Relaxed crystal structures

Na3MnF6 (P21/c), relaxed in r2SCAN+U:
{"group": "P2_1/c", "cell": {"a": 5.408, "b": 5.65, "c": 9.595, "beta": 122.43}, "sites": [["Na", "2a", 0, 0, 0], ["Na", "4e", 0.2668, 0.0608, 0.7528], ["Mn", "2d", 0.5, 0, 0.5], ["F", "4e", 0.1394, 0.0599, 0.2629], ["F", "4e", 0.2814, 0.6752, 0.0608], ["F", "4e", 0.4035, 0.2214, 0.0693]]}

Na2CuMnF6 (P21/c), relaxed in r2SCAN+U:
{"group": "P2_1/n", "cell": {"a": 5.426, "b": 5.773, "c": 7.677, "beta": 89.11}, "sites": [["Na", "4e", 0.9821, 0.0673, 0.242], ["Mn", "2c", 0, 0.5, 0], ["Cu", "2b", 0.5, 0, 0], ["F", "4e", 0.1118, 0.4571, 0.2618], ["F", "4e", 0.6991, 0.3157, 0.0699], ["F", "4e", 0.2006, 0.1872, 0.9532]]}

MnPdF4 (Cmmm), relaxed in r2SCAN+U:
{"group": "Cmmm", "cell": {"a": 7.015, "b": 6.973, "c": 3.365}, "sites": [["Mn", "2a", 0, 0, 0], ["Pd", "2c", 0.5, 0, 0.5], ["F", "4g", 0.3013, 0, 0], ["F", "4j", 0, 0.189, 0.5]]}
